Relaxed surfaces of ZnCdAs4 (P21/c)

Miller indices refer to the conventional cell with roughly a = 9.6 Å, b = 7.8 Å, c = 8.1 Å, beta = 102.5°. A slab's termination, or an adsorbate's site, needn't be the most stable one. Unless it was free, the lattice is the bulk crystal's, which may come from another functional.

A (100) slab (32 As, 8 Cd and 8 Zn atoms), relaxed in r2SCAN+rVV10:
48
Lattice="7.7386 0 0 0 8.2029 0 0 0 31.091" pbc="T T F"
As 7.477 1.047 7.221
As 4.131 5.148 7.221
Cd 4.871 1.009 7.579
Cd 6.737 5.11 7.579
As 3.852 3.189 8.647
As 0.017 7.29 8.647
As 7.693 2.947 8.736
As 3.915 7.049 8.736
As 5.732 3.046 10.213
Zn 1.946 3.076 10.193
As 5.876 7.147 10.213
Zn 1.923 7.178 10.193
As 2.011 1.021 11.476
Zn 5.771 0.99 11.508
As 1.858 5.123 11.476
Zn 5.837 5.091 11.508
As 0.058 1.034 12.935
As 3.811 5.135 12.935
As 3.861 0.966 13.045
As 0.008 5.068 13.045
As 0.454 3.025 14.275
As 3.416 7.126 14.275
Cd 3.09 3.083 14.504
Cd 0.779 7.185 14.504
Cd 6.959 3.053 16.587
Cd 4.648 7.155 16.587
As 4.323 3.112 16.816
As 7.285 7.213 16.816
As 3.877 1.069 18.046
As 7.731 5.17 18.046
As 7.68 1.002 18.156
As 3.928 5.103 18.156
Zn 1.968 1.045 19.583
As 5.727 1.014 19.615
Zn 1.901 5.147 19.583
As 5.881 5.115 19.615
As 1.863 3.091 20.878
Zn 5.815 3.06 20.898
As 2.007 7.192 20.878
Zn 5.792 7.162 20.898
As 7.722 2.948 22.444
As 3.824 3.189 22.355
As 3.886 7.049 22.444
As 0.045 7.291 22.355
Cd 2.868 1.026 23.512
Cd 1.001 5.128 23.512
As 0.262 0.988 23.87
As 3.607 5.09 23.87

A (110) slab (32 As, 8 Cd and 8 Zn atoms), relaxed in r2SCAN+rVV10:
48
Lattice="8.2029 0 0 -2.0559 12.1724 0 0 0 24.1949" pbc="T T F"
As 5.155 1.797 7.024
As 1.16 8.886 7.305
As 4.963 9.036 7.319
As 3.223 3.061 7.738
Zn 3.116 5.454 7.701
Zn 7.141 5.504 7.694
Cd 1.017 1.678 7.789
As 7.032 3.095 7.83
As 5.114 6.705 7.927
As 1.039 6.569 8.031
Cd -1.015 9.485 8.738
As 3.031 9.587 8.694
Cd 5.1 0.021 9.007
As -0.995 12.019 9.646
As 3.073 3.098 10.195
As 7.146 2.985 10.282
As 5.175 6.482 10.402
As 0.962 6.491 10.495
As 7.179 0.588 10.682
As 3.087 0.711 10.715
As -1.044 7.803 10.86
Cd 3.082 8.117 10.881
Zn 0.989 4.078 11.01
Zn 5.121 4.083 11.063
Zn 7.173 0.582 13.132
Zn 3.103 0.588 13.184
Cd -1.047 8.721 13.314
As 3.079 9.035 13.335
As 1.004 3.954 13.48
As 5.115 4.077 13.513
As 1.073 10.347 13.7
As 5.063 10.356 13.793
As 5.148 1.68 13.912
As 1.018 1.568 14
As 3.03 4.819 14.549
Cd 7.194 4.645 15.187
As -0.996 7.251 15.501
Cd 3.05 7.353 15.457
As 0.996 10.269 16.164
As 5.124 10.133 16.268
As 5.262 1.571 16.365
Cd 3.074 2.987 16.406
As 0.868 1.605 16.457
Zn 3.097 11.334 16.501
Zn -1.081 11.384 16.494
As 5.275 7.802 16.876
As 0.875 7.952 16.89
As 7.139 2.868 17.171

A (210) slab (48 As, 12 Cd and 12 Zn atoms), relaxed in r2SCAN+rVV10 with the first 34 atoms held:
72
Lattice="8.2029 0 0 -2.0559 18.106 0 0 0 27.8506" pbc="T T F"
Cd 7.187 6.103 11.435
Zn 5.111 0.241 11.48
Zn 1.01 0.267 11.465
As 5.145 2.705 11.681
As 0.983 2.708 11.769
As 1.052 11.92 12.066
As 5.093 11.922 12.154
Cd 3.051 8.524 12.4
Zn 1.025 14.361 12.37
Zn 5.127 14.386 12.354
As 7.148 3.73 12.605
Cd 3.086 4.137 12.629
As 7.192 8.357 12.772
As 3.073 15.09 13.431
As -1.028 14.991 13.491
As -1.012 17.413 13.743
As 3.029 17.49 13.786
As 5.153 8.628 14.064
As 0.991 8.705 14.107
As 5.109 11.029 14.42
As 1.007 11.127 14.36
As 0.99 17.761 15.079
Cd 7.152 3.875 15.222
As 3.09 4.283 15.245
Zn 3.055 11.732 15.496
Zn -1.046 11.758 15.481
Cd 5.131 17.594 15.451
As 3.09 14.196 15.697
As -1.072 14.199 15.785
As 1.052 5.304 16.082
As 5.093 5.307 16.17
Cd 3.051 1.909 16.415
Zn 1.025 7.746 16.386
Zn 5.127 7.771 16.37
As 3.111 17.566 6.937
Cd -1.029 17.075 7.641
As 3.197 0.417 8.009
As 7.073 0.406 8.126
Cd 3.068 15.498 8.585
As -0.998 14.67 8.671
Zn 3.108 2.698 8.806
Zn 7.145 2.725 8.821
As 5.122 3.785 9.438
As 1.028 3.649 9.491
As 1.082 6.07 9.672
As 5.041 6.177 9.724
As 5.242 15.183 10.033
As 0.911 15.273 10.07
As 1.006 17.716 10.331
As 5.113 17.597 10.411
As 3.039 6.251 11.108
As 3.095 10.923 11.077
Cd -1.042 10.578 11.468
Cd 1.021 15.54 16.382
As 7.199 1.762 16.742
As 5.087 15.195 16.774
As 3.069 8.522 17.44
As 7.176 8.402 17.519
As -0.931 10.845 17.781
As 2.94 10.936 17.817
As 5.197 1.836 18.127
As 0.953 1.942 18.178
As 5.116 4.228 18.412
As 1.007 4.364 18.36
Zn 3.093 5.288 19.029
Zn 7.13 5.315 19.044
As 0.978 11.448 19.18
Cd 5.115 10.62 19.266
As 3.165 7.607 19.725
As 7.041 7.595 19.841
Cd 1.009 9.043 20.209
As 5.071 8.552 20.913

A (010) slab (32 As, 8 Cd and 8 Zn atoms), relaxed in r2SCAN+rVV10:
48
Lattice="8.2029 0 0 -2.0559 9.3958 0 0 0 29.8387" pbc="T T F"
As 3.336 7.285 6.935
As -1.272 7.403 7.031
As 5.172 5.782 7.458
Cd 1.02 6.336 7.704
As 3.095 8.684 8.919
As -1.065 8.699 9.102
Zn 3.106 0.342 9.507
Zn 7.133 0.407 9.565
Cd 5.113 5.696 10.063
As 1.048 5.946 10.442
As 3.046 7.242 10.942
As -0.985 7.151 11.016
As 3.097 2.125 11.149
As 7.136 2.24 11.108
As 5.088 3.469 11.515
Cd 1.05 3.737 11.845
As 7.192 0.624 12.934
Zn -1.01 8.713 12.926
Zn 3.082 8.716 12.943
As 3.086 0.624 13.073
Cd 5.141 3.646 14.149
As 1.001 3.426 14.474
As 7.209 2.1 14.878
As 3.034 2.181 14.938
As 3.113 7.214 14.901
As -1.062 7.296 14.961
As 5.146 5.97 15.365
Cd 1.006 5.75 15.689
As 3.061 8.772 16.766
Zn 3.065 0.679 16.896
Zn 7.157 0.683 16.913
As -1.045 8.772 16.905
Cd 5.096 5.659 17.994
As 1.059 5.927 18.323
As -0.989 7.156 18.73
As 3.05 7.271 18.689
As 7.132 2.245 18.823
As 3.101 2.154 18.897
As 5.099 3.45 19.397
Cd 1.034 3.7 19.776
Zn -0.986 8.989 20.273
Zn 3.041 9.054 20.331
As 7.212 0.696 20.737
As 3.052 0.711 20.919
Cd 5.127 3.06 22.135
As 0.975 3.614 22.381
As 7.419 1.992 22.807
As 2.811 2.111 22.903
